Relaxed crystal structures

In7AlO12 (I41/acd), relaxed in r2SCAN:
{"group": "I4_1/acd", "origin": 2, "cell": {"a": 10.076, "c": 20.122}, "sites": [["In", "8b", 0, 0.25, 0.125], ["In", "16c", 0, 0, 0], ["In", "16e", 0.25, 0.2115, 0], ["In", "16f", 0.2332, 0.4832, 0.125], ["Al", "8a", 0, 0.25, 0.375], ["O", "32g", 0.136, 0.8548, 0.9454], ["O", "32g", 0.1359, 0.0805, 0.0611], ["O", "32g", 0.0946, 0.1404, 0.9249]]}

In7AlO12 (P42/nmc), relaxed in r2SCAN:
{"group": "P4_2/nmc", "origin": 1, "cell": {"a": 7.11, "c": 10.056}, "sites": [["In", "2b", 0, 0, 0.5], ["In", "4d", 0, 0.5, 0.0255], ["In", "8e", 0.25, 0.25, 0.25], ["Al", "2a", 0, 0, 0], ["O", "8g", 0, 0.2011, 0.1033], ["O", "8g", 0, 0.2901, 0.378], ["O", "8g", 0, 0.2477, 0.6486]]}

In15AlO24 (Aea2), relaxed in r2SCAN:
{"group": "Aea2", "cell": {"a": 10.078, "b": 10.071, "c": 20.45}, "sites": [["In", "4a", 0, 0, 0.5], ["In", "8b", 0.2304, 0.26, -0.0012], ["In", "8b", 0.96, 0.2556, 0.122], ["In", "8b", 0.2529, -0.0053, 0.1226], ["In", "4a", 0, 0, 0.2295], ["In", "4a", 0, 0, 0.7655], ["In", "8b", 0.2342, 0.2258, 0.2474], ["In", "8b", 0.0028, 0.2452, 0.3743], ["In", "8b", 0.25, 0.0289, 0.3766], ["Al", "4a", 0, 0, 0.0021], ["O", "8b", 0.8911, 0.0962, 0.0519], ["O", "8b", 0.1081, 0.3622, 0.0681], ["O", "8b", 0.3337, 0.1303, 0.0596], ["O", "8b", 0.1113, 0.1429, 0.1689], ["O", "8b", 0.8371, 0.1314, 0.1918], ["O", "8b", 0.3876, 0.0933, 0.1904], ["O", "8b", 0.0998, 0.1023, 0.3051], ["O", "8b", 0.1459, 0.38, 0.316], ["O", "8b", 0.3699, 0.1576, 0.3175], ["O", "8b", 0.4067, 0.1067, 0.4508], ["O", "8b", 0.1381, 0.1675, 0.4352], ["O", "8b", 0.8656, 0.1089, 0.4302]]}

In7AlO12 (P21/c), no spin, relaxed in r2SCAN:
{"group": "P2_1/c", "cell": {"a": 11.278, "b": 10.001, "c": 10.002, "beta": 116.77}, "sites": [["In", "4e", 0.0193, -0.0092, 0.2579], ["In", "4e", -0.0004, 0.2506, 0.9789], ["In", "4e", 0.7265, 0.0104, 0.3628], ["In", "4e", 0.7541, 0.2291, 0.1306], ["In", "4e", 0.7488, 0.7274, 0.1177], ["In", "2b", 0.5, 0, 0], ["In", "2d", 0.5, 0, 0.5], ["In", "4e", 0.5038, 0.2443, 0.7848], ["Al", "4e", 0.7657, 0.9836, 0.8798], ["O", "4e", 0.6524, 0.0877, 0.9329], ["O", "4e", 0.6347, 0.9048, 0.7188], ["O", "4e", 0.5992, 0.1438, 0.1809], ["O", "4e", 0.5958, 0.8611, 0.4173], ["O", "4e", 0.6329, 0.3679, 0.9736], ["O", "4e", 0.6376, 0.8707, 0.165], ["O", "4e", 0.8565, 0.8944, 0.0629], ["O", "4e", 0.8451, 0.1213, 0.8323], ["O", "4e", 0.8886, 0.8647, 0.8225], ["O", "4e", 0.8732, 0.0941, 0.299], ["O", "4e", 0.9046, 0.1699, 0.5958], ["O", "4e", 0.8623, 0.888, 0.5318]]}

In2O3 (P21/c), no spin, relaxed in r2SCAN:
{"group": "P2_1/c", "cell": {"a": 11.436, "b": 10.18, "c": 10.112, "beta": 116.68}, "sites": [["In", "4e", 0.0245, -0.0151, 0.27], ["In", "4e", -0.0007, 0.2587, 0.9732], ["In", "4e", 0.7259, 0.0147, 0.362], ["In", "4e", 0.7519, 0.2311, 0.1299], ["In", "4e", 0.7472, 0.7225, 0.1184], ["In", "2b", 0.5, 0, 0], ["In", "2d", 0.5, 0, 0.5], ["In", "4e", 0.5016, 0.2439, 0.7865], ["In", "4e", 0.7734, 0.9818, 0.8913], ["O", "4e", 0.6423, 0.0967, 0.9368], ["O", "4e", 0.63, 0.8956, 0.7046], ["O", "4e", 0.5986, 0.1443, 0.185], ["O", "4e", 0.596, 0.8629, 0.4126], ["O", "4e", 0.6305, 0.3689, 0.976], ["O", "4e", 0.6392, 0.8728, 0.1611], ["O", "4e", 0.872, 0.8742, 0.0892], ["O", "4e", 0.8527, 0.1321, 0.819], ["O", "4e", 0.9011, 0.8607, 0.8251], ["O", "4e", 0.872, 0.0915, 0.2897], ["O", "4e", 0.8899, 0.1661, 0.5717], ["O", "4e", 0.8596, 0.8928, 0.5294]]}

In2O3 (P42cm), no spin, relaxed in r2SCAN:
{"group": "P4_2cm", "cell": {"a": 10.188, "c": 10.144}, "sites": [["In", "2a", 0, 0, 0], ["In", "2b", 0.5, 0.5, 0.0171], ["In", "4c", 0, 0.5, 0.0682], ["In", "4d", 0.2323, 0.2323, 0.0367], ["In", "4d", 0.2686, 0.2686, 0.5368], ["In", "8e", 0.0126, 0.2516, 0.2857], ["In", "8e", 0.2453, 0.4756, 0.7963], ["O", "4d", 0.1043, 0.1043, 0.1489], ["O", "4d", 0.1227, 0.1227, 0.8738], ["O", "4d", 0.1477, 0.1477, 0.4224], ["O", "4d", 0.3617, 0.3617, 0.9405], ["O", "4d", 0.3704, 0.3704, 0.3892], ["O", "4d", 0.3953, 0.3953, 0.667], ["O", "8e", 0.0926, 0.3882, 0.9183], ["O", "8e", 0.1224, 0.3511, 0.65], ["O", "8e", 0.1497, 0.3766, 0.1892]]}
